Relaxed surfaces of Sb2Se2S (Pnma)

Miller indices refer to the conventional cell with roughly a = 11.9 Å, b = 4.0 Å, c = 11.5 Å. A slab's termination, or an adsorbate's site, needn't be the most stable one. Unless it was free, the lattice is the bulk crystal's, which may come from another functional.

A (100) slab with CO added as an adsorbate (1 C, 1 O, 8 S, 16 Sb and 16 Se atoms), relaxed in r2SCAN+rVV10 with the first 20 atoms held:
42
Lattice="7.883 0 0 0 11.4756 0 0 0 25.2908" pbc="T T F"
Se 2.956 2.068 5.879
Se 6.898 2.068 5.879
Se 0.985 5.114 6.656
Se 4.927 5.114 6.656
Sb 0.985 0.361 6.757
Sb 4.927 0.361 6.757
Sb 2.956 3.885 7.915
Sb 6.898 3.885 7.915
S 2.956 10.014 7.956
S 6.898 10.014 7.956
Sb 0.985 7.82 8.777
Sb 4.927 7.82 8.777
S 0.985 1.353 8.975
S 4.927 1.353 8.975
Se 2.956 6.353 9.858
Se 6.898 6.353 9.858
Sb 2.956 11.13 10.139
Sb 6.898 11.13 10.139
Se 0.985 9.281 10.964
Se 4.927 9.281 10.964
Se 2.922 3.534 11.828
Se 6.861 3.534 11.826
Sb 0.948 5.384 12.649
Sb 4.886 5.383 12.654
Se 0.951 0.601 12.938
Se 4.891 0.6 12.938
S 2.919 7.076 13.826
S 6.862 7.083 13.82
Sb 2.922 2.07 14.014
Sb 6.862 2.072 14.01
S 0.948 4.268 14.83
S 4.89 4.267 14.836
Sb 0.949 9.606 14.894
Sb 4.886 9.608 14.893
Sb 2.917 6.078 16.042
Sb 6.861 6.083 16.034
Se 6.861 10.839 16.149
Se 2.917 10.842 16.154
Se 0.948 7.787 16.924
Se 4.889 7.785 16.919
O 1.078 2.826 20.824
C 0.128 2.893 21.425

A (100) slab (8 S, 16 Sb and 16 Se atoms), relaxed in HSE06+D4 with the first 20 atoms held:
40
Lattice="7.883 0 0 0 11.4756 0 0 0 25.2908" pbc="T T F"
Se 2.956 2.068 5.879
Se 6.898 2.068 5.879
Se 0.985 5.114 6.656
Se 4.927 5.114 6.656
Sb 0.985 0.361 6.757
Sb 4.927 0.361 6.757
Sb 2.956 3.885 7.915
Sb 6.898 3.885 7.915
S 2.956 10.014 7.956
S 6.898 10.014 7.956
Sb 0.985 7.82 8.777
Sb 4.927 7.82 8.777
S 0.985 1.353 8.975
S 4.927 1.353 8.975
Se 2.956 6.353 9.858
Se 6.898 6.353 9.858
Sb 2.956 11.13 10.139
Sb 6.898 11.13 10.139
Se 0.985 9.281 10.964
Se 4.927 9.281 10.964
Se 2.956 3.528 11.691
Se 6.898 3.528 11.691
Sb 0.985 5.352 12.478
Sb 4.927 5.352 12.478
Se 0.985 0.64 12.776
Se 4.927 0.64 12.776
S 2.956 7.058 13.604
S 6.898 7.058 13.604
Sb 2.956 2.069 13.858
Sb 6.898 2.069 13.858
Sb 0.985 9.541 14.611
Sb 4.927 9.541 14.611
S 0.985 4.267 14.66
S 4.927 4.267 14.66
Sb 2.956 6.082 15.807
Sb 6.898 6.082 15.807
Se 2.956 10.781 15.836
Se 6.898 10.781 15.836
Se 0.985 7.789 16.65
Se 4.927 7.789 16.65
